Relaxed surfaces of RbCs5PtTe2 (Pm)

Miller indices refer to the conventional cell with roughly a = 9.2 Å, b = 5.5 Å, c = 9.2 Å, beta = 120.0°. A slab's termination, or an adsorbate's site, needn't be the most stable one. Unless it was free, the lattice is the bulk crystal's, which may come from another functional.

A (001) slab (10 Cs, 2 Pt, 2 Rb and 4 Te atoms), relaxed in r2SCAN+rVV10 with the first 6 atoms held:
18
Lattice="5.6232 0 0 0 9.0412 0 0 0 31.3539" pbc="T T F"
Cs 0 0.904 13.863
Te 0 4.585 14.236
Cs 2.812 7.168 15.092
Cs 2.812 2.508 16.262
Pt 0 0.056 16.993
Cs 0 5.949 17.703
Cs 2.812 5.998 8.219
Cs 0 1.418 9.23
Pt 0 4.562 9.153
Rb 0 6.753 11.45
Te 2.812 8.956 11.435
Cs 2.812 3.8 11.607
Rb 0 2.255 19.347
Cs 2.812 8.422 19.509
Te 2.812 4.452 19.81
Te 0 0.085 22.108
Cs 0 5.554 22.137
Cs 2.812 2.069 23.087

A (001) slab (10 Cs, 2 Pt, 2 Rb and 4 Te atoms), relaxed in r2SCAN+rVV10 with the first 6 atoms held:
18
Lattice="5.6232 0 0 0 9.0412 0 0 0 30.7922" pbc="T T F"
Cs 2.812 2.508 13.089
Pt 0 0.056 13.821
Cs 0 5.949 14.531
Rb 0 2.177 16.262
Cs 2.812 8.441 16.415
Te 2.812 4.416 16.487
Rb 0 7.019 8.001
Cs 2.812 3.627 8.634
Te 2.812 8.951 8.584
Cs 0 0.929 10.694
Te 0 4.675 10.945
Cs 2.812 7.193 11.926
Cs 0 5.607 18.641
Te 0 0.162 19.326
Cs 2.812 2.735 19.862
Cs 2.812 6.711 21.437
Pt 0 4.633 21.649
Cs 0 1.831 22.702

A (100) slab (10 Cs, 2 Pt, 2 Rb and 4 Te atoms), relaxed in r2SCAN+rVV10 with the first 6 atoms held:
18
Lattice="5.6232 0 0 0 9.2481 0 0 0 31.0726" pbc="T T F"
Cs 0 7.715 13.51
Pt 0 4.568 14.298
Cs 2.812 1.984 14.992
Cs 2.812 6.404 16.081
Te 0 9.185 16.904
Rb 0 3.474 17.341
Cs 2.812 2.509 8.192
Te 0 4.54 9.181
Rb 0 7.979 9.298
Te 2.812 9.138 11.345
Cs 2.812 5.236 11.722
Cs 0 2.262 12.026
Cs 2.812 0.517 19.503
Te 2.812 4.33 19.549
Cs 0 6.78 19.696
Cs 0 2.918 21.772
Pt 0 8.981 22.045
Cs 2.812 7.733 23.095

A (10-1) slab (10 Cs, 2 Pt, 2 Rb and 4 Te atoms), relaxed in r2SCAN+rVV10 with the first 6 atoms held:
18
Lattice="5.6232 0 0 0 9.2544 0 0 0 31.0625" pbc="T T F"
Cs 0 1.021 13.735
Te 0 4.713 14.241
Cs 2.812 7.413 14.987
Cs 2.812 2.702 16.076
Pt 0 0.101 16.828
Rb 0 6.189 17.484
Cs 2.812 5.974 7.995
Pt 0 4.733 9.092
Rb 0 1.56 9.36
Te 2.812 0.15 11.271
Cs 0 6.964 11.32
Cs 2.812 3.981 11.549
Cs 0 2.502 18.979
Cs 2.812 8.8 19.297
Te 2.812 4.933 19.475
Cs 0 6.022 21.838
Te 0 0.349 21.917
Cs 2.812 2.392 22.792

A (101) slab (15 Cs, 3 Pt, 3 Rb and 6 Te atoms), relaxed in r2SCAN+rVV10 with the first 9 atoms held:
27
Lattice="5.6232 0 0 0 15.7765 0 0 0 29.8923" pbc="T T F"
Cs 0 7.628 12.816
Rb 0 13.879 13.628
Cs 0 2.229 14.071
Te 0 10.599 15.019
Te 2.812 15.687 14.968
Pt 0 5.297 15.071
Cs 2.812 7.778 15.697
Cs 2.812 3.406 16.965
Cs 2.812 12.38 17.077
Cs 0 15.411 8.261
Rb 0 5.815 9.016
Cs 0 10.292 9.183
Te 2.812 7.891 10.212
Te 0 2.573 10.389
Pt 0 13.26 10.46
Cs 2.812 15.716 11.163
Cs 2.812 11.377 12.235
Cs 2.812 4.509 12.27
Cs 0 15.376 17.509
Rb 0 5.947 18.342
Cs 0 9.943 18.659
Te 2.812 7.802 19.581
Te 0 2.576 19.776
Pt 0 13.054 19.852
Cs 2.812 15.654 20.507
Cs 2.812 11.429 21.169
Cs 2.812 4.544 21.393

A (10-2) slab (15 Cs, 3 Pt, 3 Rb and 6 Te atoms), relaxed in r2SCAN+rVV10 with the first 9 atoms held:
27
Lattice="5.6232 0 0 0 15.7876 0 0 0 29.9016" pbc="T T F"
Cs 0 15.572 12.812
Cs 0 6.083 13.534
Rb 0 10.158 14.019
Te 2.812 8.119 14.97
Pt 0 13.229 15.032
Te 0 2.73 15.095
Cs 2.812 0.072 15.68
Cs 2.812 11.496 16.915
Cs 2.812 4.696 17.089
Cs 0 7.354 8.277
Cs 0 13.577 8.851
Rb 0 2.215 9.297
Te 2.812 0.021 10.202
Pt 0 5.22 10.445
Te 0 10.304 10.463
Cs 2.812 7.808 11.17
Cs 2.812 3.452 12.2
Cs 2.812 12.377 12.364
Cs 0 7.813 17.514
Cs 0 14.184 18.201
Rb 0 2.353 18.669
Te 2.812 0.435 19.548
Pt 0 5.467 19.765
Te 0 10.763 19.835
Cs 2.812 8.102 20.509
Cs 2.812 3.927 21.172
Cs 2.812 12.867 21.301

A (11-1) slab (15 Cs, 3 Pt, 3 Rb and 6 Te atoms), relaxed in r2SCAN+rVV10 with the first 9 atoms held:
27
Lattice="9.2544 0 0 -4.4228 9.6852 0 0 0 29.5819" pbc="T T F"
Cs 2.129 4.354 12.768
Cs 3.81 7.892 13.699
Te 0.119 7.479 13.993
Te -0.065 1.707 14.656
Cs 5.293 1.708 14.655
Pt 4.731 5.373 15.494
Rb -1.357 4.839 15.876
Cs -2.581 8.505 16.715
Cs 2.416 3.524 16.813
Cs 1.853 1.099 8.475
Cs 4.152 4.575 8.834
Te 0.328 4.228 9.513
Cs 0.875 7.865 10.134
Te 4.735 8.005 10.108
Rb 7.727 1.564 11.003
Pt 4.572 2.286 11.302
Cs 6.739 5.237 11.973
Cs 2.344 0.203 12.271
Cs 2.1 7.621 17.168
Cs 7.869 1.661 18.184
Cs 5.205 5.074 18.951
Te 4.36 1.036 19.118
Te 0.014 5.158 19.393
Pt 4.663 8.621 19.644
Rb -1.717 7.932 20.663
Cs 1.286 1.981 20.922
Cs 2.026 8.161 21.136

A (011) slab (30 Cs, 6 Pt, 6 Rb and 12 Te atoms), relaxed in r2SCAN+rVV10 with the first 22 atoms held:
54
Lattice="10.8235 0 0 -3.2819 16.4346 0 0 0 30.2218" pbc="T T F"
Cs 1.925 1.178 12.629
Cs 5.696 9.395 12.629
Rb 8.705 3.558 12.804
Rb 1.652 11.775 12.804
Cs 4.74 5.013 13.297
Cs -2.313 13.23 13.297
Cs 2.159 7.962 14.233
Cs 5.93 16.179 14.233
Te 0.903 4.489 14.447
Te 4.674 12.706 14.447
Te 6.479 2.116 15.24
Cs 8.517 6.7 15.199
Te -0.574 10.333 15.24
Cs 1.465 14.917 15.199
Pt 4.848 7.662 16.023
Pt -2.205 15.879 16.023
Cs 2.92 2.063 16.428
Cs 6.69 10.28 16.428
Cs 9.827 2.519 17.243
Cs 2.774 10.736 17.243
Rb 5.783 4.898 17.418
Rb -1.269 13.116 17.418
Rb 0.843 2.274 8.121
Cs 5.793 8.122 9.051
Cs 0.44 11.791 9.087
Cs 7.114 3.963 9.266
Cs -1.923 14.896 9.445
Te 3.621 3.187 9.836
Te 7.631 11.406 9.857
Te 9.438 0.863 10.433
Te 2.518 9.108 10.566
Cs 4.571 13.375 10.642
Cs 0.978 5.627 10.826
Cs 5.762 0.573 11.492
Pt 7.554 6.352 11.524
Pt 0.482 14.454 11.547
Cs -1.197 8.866 11.682
Cs 5.634 14.563 17.679
Cs 1.717 6.291 17.963
Cs 6.211 0.995 18.82
Cs -1.072 9.124 18.883
Te 8.713 5.696 19.096
Te 1.916 13.959 19.376
Cs 5.167 7.802 19.599
Cs -1.61 16.34 19.679
Te 3.583 3.477 19.898
Te 7.198 11.966 19.986
Pt 1.996 9.116 20.097
Pt 9.27 1.117 20.291
Cs 0.247 3.841 21.337
Cs 3.797 11.23 21.404
Rb 5.121 14.786 21.42
Cs 6.999 3.526 21.538
Cs -0.132 11.676 21.467

A (110) slab (15 Cs, 3 Pt, 3 Rb and 6 Te atoms), relaxed in r2SCAN+rVV10 with the first 9 atoms held:
27
Lattice="9.2481 0 0 4.4131 9.6896 0 0 0 29.6248" pbc="T T F"
Cs 11.249 9.462 12.769
Cs 7.257 4.422 12.908
Cs 5.946 8.147 13.706
Pt 9.093 7.506 14.163
Te 9.292 1.715 14.837
Cs 3.962 1.575 14.937
Te 4.476 5.383 15.676
Rb 10.188 5.028 15.929
Cs 11.678 8.573 16.855
Cs 2.527 4.762 8.525
Cs 7.732 1.286 8.748
Cs 6.326 5.031 8.707
Pt 9.089 4.309 9.962
Te 4.399 7.852 10.145
Te 4.627 2.179 10.58
Cs 8.517 7.839 10.678
Rb 1.222 1.587 11.378
Cs 2.459 5.293 12.5
Cs 6.881 3.122 17.268
Cs 7.148 7.686 17.674
Pt 4.851 0.925 18.341
Cs 1.699 1.744 18.56
Te 9.273 5.038 19.401
Cs 3.886 5.093 19.535
Te 4.237 8.687 20.13
Rb 9.9 8.257 20.664
Cs 7.416 2.133 20.996

A (21-1) slab (15 Cs, 3 Pt, 3 Rb and 6 Te atoms), relaxed in r2SCAN+rVV10 with the first 9 atoms held:
27
Lattice="10.8235 0 0 -1.2098 10.7611 0 0 0 25.0784" pbc="T T F"
Te 9.667 6.861 11.721
Pt 5.71 10.409 11.713
Cs 2.681 8.116 11.864
Cs 7.768 3.45 11.973
Cs 4.231 1.337 12.377
Cs 0.86 3.914 12.782
Cs 9.38 10.62 12.962
Te 4.42 4.96 13.348
Rb 6.646 7.791 13.365
Cs 4.779 0.186 8.524
Te 6.875 3.497 8.455
Cs -0.422 4.652 8.511
Cs 0.052 8.704 8.606
Pt 2.932 7.605 8.735
Cs 8.712 0.412 9.056
Rb 3.565 4.41 9.254
Cs 6.22 7.125 9.573
Te 1.355 1.526 9.906
Cs 7.009 0.536 15.075
Pt 9.954 2.783 15.306
Cs -0.113 6.989 15.292
Te 1.873 10.261 15.481
Cs 7.405 4.612 16.05
Cs 2.432 3.029 16.127
Cs 3.982 7.456 16.524
Te 7.512 8.294 16.722
Rb -0.015 0.216 17.261

A (111) slab (15 Cs, 3 Pt, 3 Rb and 6 Te atoms), relaxed in r2SCAN+rVV10 with the first 9 atoms held:
27
Lattice="10.6473 0 0 -0.8634 10.789 0 0 0 25.3909" pbc="T T F"
Te 8.205 9.235 11.762
Cs 0.768 1.376 11.886
Cs 3.615 4.192 12.326
Rb 4.819 8.266 12.514
Cs 8.021 5.65 12.856
Cs 0.975 7.77 13.305
Cs 7.571 1.685 13.391
Te 3.893 0.365 13.588
Pt 0.047 4.015 13.629
Cs 3.837 4.548 7.764
Te 1.686 1.764 8.381
Rb 8.938 1.016 8.807
Cs 6.269 7.241 9.13
Cs 0.6 8.904 9.143
Te 6.935 3.697 9.813
Cs 4.853 0.487 9.983
Pt 3.048 7.015 10.017
Cs 0.131 4.837 10.163
Te 5.129 5.944 15.293
Cs 7.442 8.999 15.812
Cs 0.573 0.921 15.937
Rb 1.813 5.043 16.187
Pt 7.945 1.417 16.565
Cs 5.031 2.384 16.657
Cs 8.56 4.742 16.742
Te 0.115 7.988 16.877
Cs 3.583 9.067 16.862

A (010) slab (15 Cs, 3 Pt, 3 Rb and 6 Te atoms), relaxed in r2SCAN+rVV10 with the first 9 atoms held:
27
Lattice="9.0412 0 0 -4.5141 8.0716 0 0 0 30.4381" pbc="T T F"
Cs -1.873 3.492 13.813
Cs 2.508 4.661 13.813
Cs -0.6 7.988 13.813
Te 4.416 8.06 13.813
Cs 0.904 2.262 16.625
Te 4.585 2.636 16.625
Pt 0.056 5.393 16.625
Cs -3.092 6.103 16.625
Rb 2.177 7.834 16.625
Te 9.024 0.011 8.103
Cs -1.728 3.376 8.17
Cs 2.696 4.781 8.221
Cs -0.714 8.007 8.179
Pt 0.089 5.399 10.268
Te 4.629 2.64 10.74
Rb 2.223 7.838 10.944
Cs 0.942 2.253 10.996
Cs -3.066 6.118 10.986
Cs 3.796 0.017 19.434
Cs -1.89 3.408 19.448
Cs 2.661 4.67 19.429
Te 8.963 0.005 19.578
Pt -0.001 5.384 21.287
Te 4.565 2.663 22.095
Rb 1.903 7.739 22.383
Cs 0.89 2.582 22.61
Cs -2.876 5.992 22.594

A (20-1) slab (15 Cs, 3 Pt, 3 Rb and 6 Te atoms), relaxed in r2SCAN+rVV10 with the first 9 atoms held:
27
Lattice="5.6232 0 0 0 16.1431 0 0 0 29.6081" pbc="T T F"
Cs 2.812 11.48 12.711
Cs 2.812 4.577 12.85
Cs 2.812 0.081 14.12
Te 2.812 8.08 14.616
Pt 0 2.675 14.778
Te 0 13.504 14.788
Cs 0 5.805 15.629
Cs 0 10.035 16.15
Rb 0 0.232 16.897
Cs 2.812 3.338 8.548
Cs 2.812 12.354 8.688
Cs 2.812 8.123 9.46
Te 0 5.415 10.132
Pt 0 10.771 10.095
Te 2.812 16.053 10.138
Cs 0 13.951 11.118
Cs 0 1.867 11.57
Rb 0 8.319 12.295
Cs 2.812 3.481 17.353
Cs 2.812 12.66 17.477
Cs 2.812 8.186 18.47
Pt 0 10.773 19.239
Te 2.812 0.04 19.279
Te 0 5.627 19.315
Cs 0 13.768 20.405
Cs 0 2.232 20.708
Rb 0 8.471 21.299

A (11-2) slab (15 Cs, 3 Pt, 3 Rb and 6 Te atoms), relaxed in r2SCAN+rVV10 with the first 9 atoms held:
27
Lattice="10.6473 0 0 0.8743 10.7935 0 0 0 25.4037" pbc="T T F"
Te 9.068 1.537 11.761
Cs 2.082 9.82 11.88
Cs 4.602 6.71 12.309
Cs 8.445 5.179 12.437
Rb 5.682 2.168 12.812
Cs 8.322 9.121 13.264
Cs 1.839 2.895 13.398
Te 0.923 6.749 13.643
Pt 4.755 10.393 13.594
Cs 5.038 6.542 7.771
Te 2.419 8.911 8.37
Cs 1.046 1.712 8.634
Cs 7.489 3.784 9.036
Rb 9.63 9.412 9.251
Te 3.973 3.485 9.873
Pt 7.539 7.09 9.943
Cs 0.926 5.858 9.986
Cs 5.625 10.26 10.184
Te 5.998 4.864 15.26
Cs 8.802 2.296 15.863
Cs 1.515 10.055 15.948
Cs 5.245 8.411 16.18
Pt 1.329 2.416 16.509
Rb 2.644 5.238 16.495
Cs 4.612 1.534 16.694
Cs 9.265 6.218 16.8
Te 8.499 9.777 16.877

A (010) slab (30 Cs, 6 Pt, 6 Rb and 12 Te atoms), relaxed in r2SCAN+rVV10 with the first 28 atoms held:
54
Lattice="9.2481 0 0 -0.4218 15.7819 0 0 0 33.2497" pbc="T T F"
Rb 0.94 2.167 13.813
Te 4.476 2.603 13.813
Pt 9.093 5.21 13.813
Cs 5.946 5.997 13.813
Cs 2.001 7.611 13.813
Rb 5.353 10.058 13.813
Te 8.889 10.494 13.813
Pt 4.258 13.101 13.813
Cs 1.111 13.888 13.813
Cs 6.414 15.502 13.813
Te 0.044 0.103 16.625
Cs 7.257 3.427 16.625
Cs 2.43 4.516 16.625
Cs 8.375 7.822 16.625
Te 4.457 7.994 16.625
Cs 2.422 11.318 16.625
Cs 6.843 12.407 16.625
Cs 3.54 15.712 16.625
Rb 0.94 2.167 19.436
Te 4.476 2.603 19.436
Pt 9.093 5.21 19.436
Cs 5.946 5.997 19.436
Cs 2.001 7.611 19.436
Rb 5.353 10.058 19.436
Te 8.889 10.494 19.436
Pt 4.258 13.101 19.436
Cs 1.111 13.888 19.436
Cs 6.414 15.502 19.436
Cs 6.377 6.023 7.761
Cs 2.451 6.436 7.769
Rb 0.769 2.216 8.132
Te 4.223 3.132 8.379
Pt 9.105 5.285 9.118
Cs 3.896 0.33 10.768
Te 4.466 8.22 10.778
Te -0.37 15.636 10.91
Cs 7.157 3.19 10.958
Cs 8.322 7.6 11.204
Cs 6.817 12.441 11.21
Cs 2.488 4.719 11.273
Cs 2.424 11.355 11.28
Cs 7.259 3.464 21.97
Cs 2.404 4.55 22.04
Cs 6.901 12.61 21.977
Cs 3.487 15.491 22.046
Te 4.464 7.745 22.34
Cs 2.322 11.081 22.292
Te 0.052 0.329 22.472
Cs 8.309 8.221 22.482
Pt 4.27 13.176 24.131
Te 8.636 11.023 24.871
Rb 5.182 10.107 25.117
Cs 1.542 13.914 25.489
Cs 6.864 14.327 25.481

A (001) slab (5 Cs, 1 Pt, 1 Rb and 2 Te atoms), relaxed in r2SCAN+rVV10 with the first 3 atoms held:
9
Lattice="5.6232 0 0 0 9.0412 0 0 0 23.2824" pbc="T T F"
Rb 0 6.691 11.363
Cs 2.812 3.914 11.516
Te 2.812 8.93 11.588
Cs 2.812 5.832 7.985
Pt 0 4.527 9.005
Cs 0 1.379 9.34
Cs 0 1.007 13.932
Te 0 4.583 14.154
Cs 2.812 6.596 15.07

A (001) slab (5 Cs, 1 Pt, 1 Rb and 2 Te atoms), relaxed in r2SCAN+rVV10 with the first 3 atoms held:
9
Lattice="5.6232 0 0 0 9.0412 0 0 0 23.2824" pbc="T T F"
Cs 2.812 6.596 6.962
Te 0 4.583 7.878
Cs 0 1.007 8.1
Cs 2.812 3.776 10.44
Te 2.812 8.94 10.479
Rb 0 6.727 10.68
Cs 0 1.351 12.765
Pt 0 4.488 12.975
Cs 2.812 5.812 13.954

A (001) slab with H added as an adsorbate (5 Cs, 1 H, 1 Pt, 1 Rb and 2 Te atoms, net moment 1 μB), relaxed in r2SCAN+rVV10 with the first 3 atoms held:
10
Lattice="5.6232 0 0 0 9.0412 0 0 0 23.2824" pbc="T T F"
Cs 2.812 6.596 6.962
Te 0 4.583 7.878
Cs 0 1.007 8.1
Cs 2.812 3.7 10.396
Te 2.812 8.896 10.499
Rb 0 6.698 10.69
Cs 0 1.207 12.871
Pt 0.001 4.35 13.106
Cs 2.813 5.742 14.061
H 0.002 4.385 14.728
